Relaxed structures from a DFT study of atomic H adsorbed on Al-terminated γ-TiAl(110)

They can include metastable forms and reference structures, such as a clean host or a free molecule. Learned potentials proposed many of the starting structures, and made any amorphous part.

A slab (Al48HTi36), relaxed in rev-vdW-DF2 with the first 48 atoms held:
85
Lattice="12.1905 0 0 -4.0635 11.2331 0 0 0 22.5" pbc="T T F"
Al 0 1.404 6
Al 4.064 1.404 6
Al 8.127 1.404 6
Al 0 4.212 6
Al 4.064 4.212 6
Al 8.127 4.212 6
Al 0 7.021 6
Al 4.064 7.021 6
Al 8.127 7.021 6
Al 0 9.829 6
Al 4.064 9.829 6
Al 8.127 9.829 6
Ti 2.032 0 7.404
Ti 6.095 0 7.404
Ti 10.159 0 7.404
Ti 2.032 2.808 7.404
Ti 6.095 2.808 7.404
Ti 10.159 2.808 7.404
Ti -2.032 5.617 7.404
Ti 2.032 5.617 7.404
Ti 6.095 5.617 7.404
Ti -2.032 8.425 7.404
Ti 2.032 8.425 7.404
Ti 6.095 8.425 7.404
Al 0 1.404 8.808
Al 4.064 1.404 8.808
Al 8.127 1.404 8.808
Al 0 4.212 8.808
Al 4.064 4.212 8.808
Al 8.127 4.212 8.808
Al 0 7.021 8.808
Al 4.064 7.021 8.808
Al 8.127 7.021 8.808
Al 0 9.829 8.808
Al 4.064 9.829 8.808
Al 8.127 9.829 8.808
Ti 2.032 0 10.212
Ti 6.095 0 10.212
Ti 10.159 0 10.212
Ti 2.032 2.808 10.212
Ti 6.095 2.808 10.212
Ti 10.159 2.808 10.212
Ti -2.032 5.617 10.212
Ti 2.032 5.617 10.212
Ti 6.095 5.617 10.212
Ti -2.032 8.425 10.212
Ti 2.032 8.425 10.212
Ti 6.095 8.425 10.212
Al 0 1.403 11.636
Al 4.062 1.412 11.642
Al 8.128 1.394 11.629
Al -0.014 4.211 11.627
Al 4.069 4.213 11.642
Al 8.133 4.212 11.624
Al 0 7.022 11.635
Al 4.059 7.012 11.642
Al 8.131 7.03 11.63
Al 0.001 9.833 11.639
Al 4.059 9.819 11.637
Al 8.129 9.834 11.637
Ti 6.135 2.805 13.034
Ti 10.148 2.796 13.036
Ti 6.134 5.62 13.036
Ti 10.151 5.626 13.034
Ti -2.027 8.437 13.044
Ti 6.087 11.223 13.045
Ti 2.037 0.02 13.057
Ti 2.01 2.833 13.074
Ti 2.008 5.589 13.074
Ti 2.025 8.408 13.058
Ti 6.095 8.418 13.052
Ti 2.032 11.232 13.052
Al -0.027 1.401 14.37
Al 4.076 1.43 14.364
Al 8.133 1.395 14.365
Al -0.132 4.211 14.396
H 1.761 4.21 14.375
Al 4.162 4.212 14.358
Al 8.139 4.213 14.361
Al -0.028 7.02 14.372
Al 4.07 6.994 14.364
Al 8.14 7.028 14.364
Al -0.002 9.837 14.373
Al 4.059 9.813 14.371
Al 8.129 9.835 14.367

A slab (Al48HTi36), relaxed in rev-vdW-DF2 with the first 48 atoms held:
85
Lattice="12.1905 0 0 -4.0635 11.2331 0 0 0 22.5" pbc="T T F"
Al 0 1.404 6
Al 4.064 1.404 6
Al 8.127 1.404 6
Al 0 4.212 6
Al 4.064 4.212 6
Al 8.127 4.212 6
Al 0 7.021 6
Al 4.064 7.021 6
Al 8.127 7.021 6
Al 0 9.829 6
Al 4.064 9.829 6
Al 8.127 9.829 6
Ti 2.032 0 7.404
Ti 6.095 0 7.404
Ti 10.159 0 7.404
Ti 2.032 2.808 7.404
Ti 6.095 2.808 7.404
Ti 10.159 2.808 7.404
Ti -2.032 5.617 7.404
Ti 2.032 5.617 7.404
Ti 6.095 5.617 7.404
Ti -2.032 8.425 7.404
Ti 2.032 8.425 7.404
Ti 6.095 8.425 7.404
Al 0 1.404 8.808
Al 4.064 1.404 8.808
Al 8.127 1.404 8.808
Al 0 4.212 8.808
Al 4.064 4.212 8.808
Al 8.127 4.212 8.808
Al 0 7.021 8.808
Al 4.064 7.021 8.808
Al 8.127 7.021 8.808
Al 0 9.829 8.808
Al 4.064 9.829 8.808
Al 8.127 9.829 8.808
Ti 2.032 0 10.212
Ti 6.095 0 10.212
Ti 10.159 0 10.212
Ti 2.032 2.808 10.212
Ti 6.095 2.808 10.212
Ti 10.159 2.808 10.212
Ti -2.032 5.617 10.212
Ti 2.032 5.617 10.212
Ti 6.095 5.617 10.212
Ti -2.032 8.425 10.212
Ti 2.032 8.425 10.212
Ti 6.095 8.425 10.212
Al 0.004 1.412 11.637
Al 4.063 1.401 11.639
Al 8.125 1.4 11.637
Al 0.004 4.219 11.64
Al 4.063 4.212 11.636
Al 8.124 4.204 11.63
Al -0.005 7.02 11.64
Al 4.076 7.021 11.627
Al 8.121 7.021 11.625
Al 0.002 9.823 11.64
Al 4.063 9.829 11.636
Al 8.126 9.838 11.63
Ti 10.164 0.007 13.045
Ti 6.091 2.799 13.045
Ti 6.103 5.607 13.036
Ti 10.127 5.612 13.035
Ti -2.064 8.428 13.033
Ti 6.105 8.435 13.038
Ti 2.034 0.001 13.052
Ti 2.038 2.822 13.057
Ti 10.159 2.813 13.051
Ti 2.048 5.642 13.072
Ti 2.049 8.4 13.071
Ti 2.028 11.216 13.055
Al 0.004 1.416 14.37
Al 4.066 1.398 14.373
Al 8.126 1.399 14.367
Al -0.006 4.234 14.364
Al 4.087 4.213 14.371
Al 8.117 4.207 14.363
Al -0.096 7.021 14.36
H 2.287 7.021 14.374
Al 4.186 7.02 14.395
Al 8.117 7.02 14.36
Al -0.01 9.806 14.364
Al 4.086 9.829 14.369
Al 8.122 9.836 14.364
